Relaxed surfaces of Tc2TiV2 (P4/mmm)

Miller indices refer to the conventional cell with roughly a = 3.0 Å, c = 15.2 Å. A slab's termination, or an adsorbate's site, needn't be the most stable one. Unless it was free, the lattice is the bulk crystal's, which may come from another functional.

A (001) slab (4 Tc, 2 Ti and 4 V atoms), relaxed in r2SCAN with the first 4 atoms held:
10
Lattice="3.0272 0 0 0 3.0272 0 0 0 28.2864" pbc="T T F"
Tc 0 0 12.087
V 1.514 1.514 13.49
V 0 0 15.044
Tc 1.514 1.514 16.512
Ti 1.514 1.514 7.463
Tc 0 0 8.842
Ti 1.514 1.514 10.466
V 0 0 17.97
V 1.514 1.514 19.534
Tc 0 0 20.798

A (110) slab (20 Tc, 10 Ti and 20 V atoms), relaxed in r2SCAN:
50
Lattice="4.2811 0 0 0 15.2303 0 0 0 23.2622" pbc="T T F"
Tc 2.141 0 7.255
Ti 0 1.539 7.323
Ti 0 13.692 7.323
Tc 2.141 3.25 7.394
Tc 2.141 11.98 7.394
V 0 4.582 7.494
V 2.141 6.176 7.515
Tc 0 7.615 7.479
V 2.141 9.054 7.515
V 0 10.649 7.494
Tc 0 0 9.421
Ti 2.141 1.523 9.444
Ti 2.141 13.707 9.444
Tc 0 3.153 9.475
V 2.141 4.575 9.512
V 0 6.13 9.519
Tc 2.141 7.615 9.533
V 0 9.101 9.519
V 2.141 10.655 9.512
Tc 0 12.077 9.475
Tc 2.141 0 11.631
Ti 0 1.522 11.631
Tc 2.141 3.158 11.631
V 0 4.574 11.631
V 2.141 6.133 11.631
Tc 0 7.615 11.631
V 2.141 9.097 11.631
V 0 10.656 11.631
Tc 2.141 12.072 11.631
Ti 0 13.708 11.631
V 0 6.13 13.744
Tc 2.141 7.615 13.729
V 0 9.101 13.744
Tc 0 0 13.841
Ti 2.141 1.523 13.819
Tc 0 3.153 13.787
V 2.141 4.575 13.75
V 2.141 10.655 13.75
Tc 0 12.077 13.787
Ti 2.141 13.707 13.819
V 2.141 6.176 15.747
V 2.141 9.054 15.747
V 0 4.582 15.768
Tc 0 7.615 15.783
V 0 10.649 15.768
Ti 0 1.539 15.939
Tc 2.141 3.25 15.868
Tc 2.141 11.98 15.868
Ti 0 13.692 15.939
Tc 2.141 0 16.008

A (105) slab (20 Tc, 10 Ti and 20 V atoms), relaxed in r2SCAN:
50
Lattice="3.0272 0 0 0 21.4724 0 0 0 23.4922" pbc="T T F"
Tc 0 8.454 7.421
Ti 1.514 10.806 7.427
Tc 0 13.045 7.36
Ti 1.514 15.14 7.42
V 0 0.069 7.631
Tc 1.514 2.236 7.629
V 0 4.2 7.56
V 1.514 6.472 7.577
Tc 0 17.435 7.55
V 1.514 19.37 7.586
Tc 0 10.825 9.498
Ti 1.514 12.987 9.535
Tc 1.514 0.066 9.649
V 0 2.178 9.648
Tc 0 6.402 9.563
Ti 1.514 8.642 9.588
Tc 0 15.204 9.593
V 1.514 17.268 9.592
V 1.514 4.327 9.665
V 0 19.412 9.661
Tc 0 4.274 11.736
Tc 0 8.669 11.746
Ti 1.514 10.834 11.695
V 1.514 15.13 11.688
V 0 17.284 11.738
Tc 1.514 19.405 11.746
V 0 0.054 11.754
V 1.514 2.208 11.804
Ti 1.514 6.504 11.797
Tc 0 13.064 11.756
V 1.514 13.011 13.827
V 0 15.16 13.844
Tc 1.514 17.272 13.843
V 0 19.398 13.832
V 1.514 0.07 13.9
Tc 0 2.134 13.9
Ti 1.514 8.696 13.904
Tc 0 10.936 13.929
Ti 1.514 4.351 13.957
Tc 0 6.513 13.995
V 1.514 10.866 15.916
V 0 13.138 15.933
Tc 1.514 15.102 15.863
V 0 17.269 15.862
V 1.514 19.44 15.906
Tc 0 21.375 15.942
Ti 1.514 2.198 16.072
Tc 0 4.293 16.132
Ti 1.514 6.532 16.065
Tc 0 8.884 16.071

A (103) slab (16 Tc, 8 Ti and 16 V atoms), relaxed in r2SCAN:
40
Lattice="3.0272 0 0 0 17.7324 0 0 0 24.605" pbc="T T F"
V 1.514 8.217 7.618
Tc 0 17.73 7.749
Ti 1.514 15.284 7.93
V 0 6.169 8.007
Tc 0 13.29 8.317
Tc 1.514 4.264 8.463
Ti 1.514 11.163 8.843
V 0 2.139 8.901
Tc 0 8.829 9.33
V 1.514 0.072 9.59
V 1.514 6.783 10.008
Tc 0 15.808 10.037
V 0 4.667 10.449
Ti 1.514 13.667 10.495
Tc 0 11.56 10.927
Tc 1.514 2.652 10.989
Ti 1.514 9.457 11.509
V 0 0.618 11.621
Tc 0 7.266 11.969
V 1.514 16.242 12.078
V 1.514 5.269 12.527
Tc 0 14.246 12.636
V 0 3.161 12.984
Ti 1.514 12.054 13.096
Tc 1.514 1.127 13.616
Tc 0 9.951 13.678
Ti 1.514 7.845 14.11
V 0 16.845 14.156
Tc 0 5.703 14.568
V 1.514 14.729 14.597
V 1.514 3.707 15.015
Tc 0 12.682 15.275
V 0 1.64 15.704
Ti 1.514 10.349 15.762
Tc 1.514 17.247 16.142
Tc 0 8.221 16.288
V 0 15.342 16.598
Ti 1.514 6.227 16.675
Tc 0 3.782 16.856
V 1.514 13.294 16.987

A (111) slab (40 Tc, 20 Ti and 40 V atoms), relaxed in r2SCAN:
100
Lattice="8.5622 0 0 2.1406 15.38 0 0 0 25.2986" pbc="T T F"
Tc 8.557 0.368 7.387
Ti 2.105 1.617 7.61
Ti 6.461 1.612 7.608
Tc 8.563 3.235 7.874
Tc 4.283 3.307 7.899
V 2.114 4.564 8.153
V 6.449 4.567 8.151
V 4.278 6.108 8.386
V 8.566 6.109 8.367
Tc 2.132 7.537 8.542
Tc 6.43 7.534 8.547
V 4.278 8.945 8.766
V 8.564 8.953 8.762
V 2.14 10.544 8.963
V 6.42 10.53 8.969
Tc 4.281 11.862 9.05
Tc 8.562 11.862 9.045
Ti 2.14 13.577 9.177
Ti 6.42 13.582 9.155
Tc 4.277 15.077 9.341
Tc 8.566 15.076 9.345
Ti 4.282 1.196 9.647
Ti 8.562 1.24 9.675
Tc 2.14 2.822 9.904
Tc 6.424 2.822 9.904
V 4.282 4.237 10.131
V 8.563 4.242 10.158
V 2.133 5.771 10.366
V 6.429 5.772 10.365
Tc 4.28 7.24 10.57
Tc 8.563 7.247 10.579
V 2.138 8.714 10.76
V 6.424 8.713 10.761
V 4.279 10.252 10.964
V 8.564 10.256 10.963
Tc 2.138 11.663 11.125
Tc 6.423 11.662 11.122
Ti 4.287 13.274 11.316
Ti 8.556 13.278 11.315
Tc 6.423 14.768 11.53
Tc 2.139 14.773 11.551
Ti 2.149 0.902 11.806
Ti 6.414 0.898 11.809
Tc 4.283 2.52 12.035
Tc 8.562 2.527 12.05
V 2.143 3.928 12.245
V 6.42 3.93 12.244
V 4.281 5.474 12.452
V 8.563 5.478 12.451
Tc 2.141 6.945 12.649
Tc 6.422 6.945 12.649
V 4.281 8.412 12.848
V 8.562 8.416 12.846
V 2.138 9.962 13.054
V 6.423 9.96 13.055
Tc 4.282 11.364 13.249
Tc 8.56 11.371 13.264
Ti 2.132 12.989 13.492
Ti 6.429 12.993 13.49
Tc 4.282 14.498 13.748
Tc 8.561 14.502 13.768
Ti 4.287 0.613 13.984
Ti 8.557 0.616 13.982
Tc 2.143 2.227 14.174
Tc 6.42 2.228 14.176
V 4.28 3.635 14.335
V 8.565 3.638 14.334
V 2.143 5.176 14.538
V 6.42 5.177 14.537
Tc 4.28 6.643 14.72
Tc 8.563 6.651 14.728
V 2.148 8.119 14.932
V 6.414 8.119 14.934
V 4.281 9.648 15.14
V 8.562 9.654 15.168
Tc 2.141 11.068 15.394
Tc 6.42 11.068 15.394
Ti 4.281 12.651 15.623
Ti 8.561 12.695 15.652
Tc 2.145 14.193 15.957
Tc 6.418 14.194 15.953
Ti 2.142 0.314 16.122
Ti 6.424 0.308 16.144
Tc 8.562 2.029 16.249
Tc 4.282 2.029 16.253
V 2.141 3.347 16.336
V 6.423 3.361 16.33
V 4.279 4.937 16.537
V 8.565 4.945 16.532
Tc 2.149 6.354 16.756
Tc 6.413 6.356 16.752
V 4.277 7.781 16.932
V 8.566 7.782 16.912
V 2.167 9.326 17.146
V 6.394 9.323 17.148
Tc 8.56 10.584 17.399
Tc 4.281 10.656 17.425
Ti 2.176 12.274 17.689
Ti 6.382 12.278 17.69
Tc 4.286 13.522 17.912

A (112) slab (20 Tc, 10 Ti and 20 V atoms), relaxed in r2SCAN:
50
Lattice="4.2811 0 0 0 15.8206 0 0 0 25.3375" pbc="T T F"
Tc 0 3.337 7.516
V 2.141 4.522 7.936
Ti 0 13.829 8.22
V 0 5.959 8.333
Tc 2.141 15.311 8.508
Tc 2.141 7.38 8.699
Ti 0 0.943 8.907
V 0 8.75 9.122
Tc 2.141 2.516 9.323
V 2.141 10.263 9.495
V 0 3.862 9.798
Tc 0 11.586 9.8
V 2.141 5.344 10.24
Ti 2.141 13.183 10.162
Tc 0 14.653 10.524
Tc 0 6.771 10.659
Ti 2.141 0.323 10.933
V 2.141 8.196 11.058
Tc 0 1.882 11.407
V 0 9.679 11.48
V 2.141 3.247 11.819
Tc 2.141 11.035 11.843
V 0 4.748 12.263
Ti 0 12.606 12.283
Tc 2.141 6.173 12.669
Tc 2.141 14.083 12.669
V 0 7.597 13.074
Ti 0 15.56 13.055
Tc 2.141 1.311 13.495
V 2.141 9.098 13.518
V 0 2.666 13.857
Tc 0 10.463 13.93
V 2.141 4.149 14.279
Ti 2.141 12.022 14.404
Tc 0 5.574 14.679
Tc 0 13.513 14.813
V 2.141 7.001 15.097
Ti 2.141 14.983 15.175
Tc 0 0.759 15.538
V 0 8.484 15.539
V 2.141 2.082 15.843
Tc 2.141 9.829 16.015
V 0 3.595 16.216
Ti 0 11.402 16.43
Tc 2.141 4.965 16.639
Tc 2.141 12.855 16.83
V 0 6.386 17.005
Ti 0 14.337 17.118
V 2.141 7.823 17.401
Tc 0 9.008 17.822

A (215) slab (36 Tc, 18 Ti and 36 V atoms), relaxed in r2SCAN:
90
Lattice="6.7691 0 0 0 16.6668 0 0 0 24.7142" pbc="T T F"
Tc 2.728 2.089 7.417
Ti 4.693 3.79 7.442
Ti 0.677 0.39 7.454
Tc 0.016 5.737 7.516
V 1.923 7.171 7.626
Tc 5.385 15.229 7.581
V 3.986 8.98 7.651
Tc 6.036 10.454 7.658
V 1.255 12.111 7.677
V 3.346 13.835 7.654
Tc 0.004 2.701 8.495
Ti 4.736 1.027 8.567
Ti 2.012 4.395 8.572
Tc 4.034 6.216 8.573
Tc 2.713 15.945 8.635
V 6.084 7.747 8.707
V 1.337 9.453 8.705
Tc 3.344 11.084 8.705
V 5.417 12.678 8.715
V 0.662 14.379 8.705
Ti 2.049 1.624 9.802
Tc 4.079 3.295 9.791
Ti 6.106 4.975 9.842
Tc 1.358 6.742 9.874
V 3.395 8.339 9.917
V 5.427 10.007 9.907
Tc 0.68 11.637 9.932
V 2.728 13.292 9.911
V 4.765 14.944 9.88
Tc 0.019 16.525 9.865
Tc 4.075 0.404 11.117
Ti 6.106 2.176 11.067
Tc 1.359 3.842 11.075
Ti 3.388 5.524 11.116
Tc 5.412 7.293 11.106
V 2.706 10.565 11.14
Tc 4.741 12.178 11.147
V 2.039 15.515 11.103
V 0.673 8.856 11.185
V 0.009 13.811 11.166
Ti 3.392 2.737 12.316
V 4.067 14.366 12.349
V 6.102 16.063 12.318
Tc 1.359 0.947 12.358
Tc 5.415 4.399 12.357
Ti 0.669 6.061 12.398
Tc 2.702 7.85 12.356
V 4.729 9.401 12.396
V 6.763 11.099 12.365
Tc 2.031 12.732 12.357
V 4.053 11.654 13.548
V 3.389 16.608 13.529
Tc 5.419 1.504 13.608
Ti 0.673 3.273 13.599
Tc 2.703 4.955 13.64
Ti 4.725 6.621 13.647
Tc 6.755 8.393 13.597
V 2.023 9.949 13.612
Tc 6.09 13.287 13.568
V 1.355 14.899 13.575
V 0.667 0.459 14.797
Tc 2.703 2.056 14.84
Tc 4.042 8.939 14.849
V 6.066 10.52 14.834
V 1.334 12.173 14.803
Tc 3.381 13.827 14.782
V 5.404 15.457 14.808
Ti 4.724 3.822 14.872
Tc 6.751 5.503 14.923
Ti 2.012 7.174 14.912
V 4.746 1.051 16.007
V 3.399 11.085 16.01
V 5.413 12.787 15.999
Tc 0.718 14.38 16.009
V 2.724 16.011 16.01
Tc 0.027 2.581 16.141
Ti 2.05 4.402 16.143
Ti 6.094 7.77 16.148
Tc 1.348 9.519 16.079
Tc 4.057 6.096 16.219
V 2.807 13.353 17.038
V 2.138 1.627 17.089
Tc 5.445 10.235 17.133
V 0.715 11.63 17.06
Tc 4.794 15.01 17.056
V 0.075 16.484 17.063
Tc 4.045 3.06 17.198
Ti 6.138 5.008 17.272
Tc 1.333 6.708 17.297
Ti 3.384 8.407 17.26
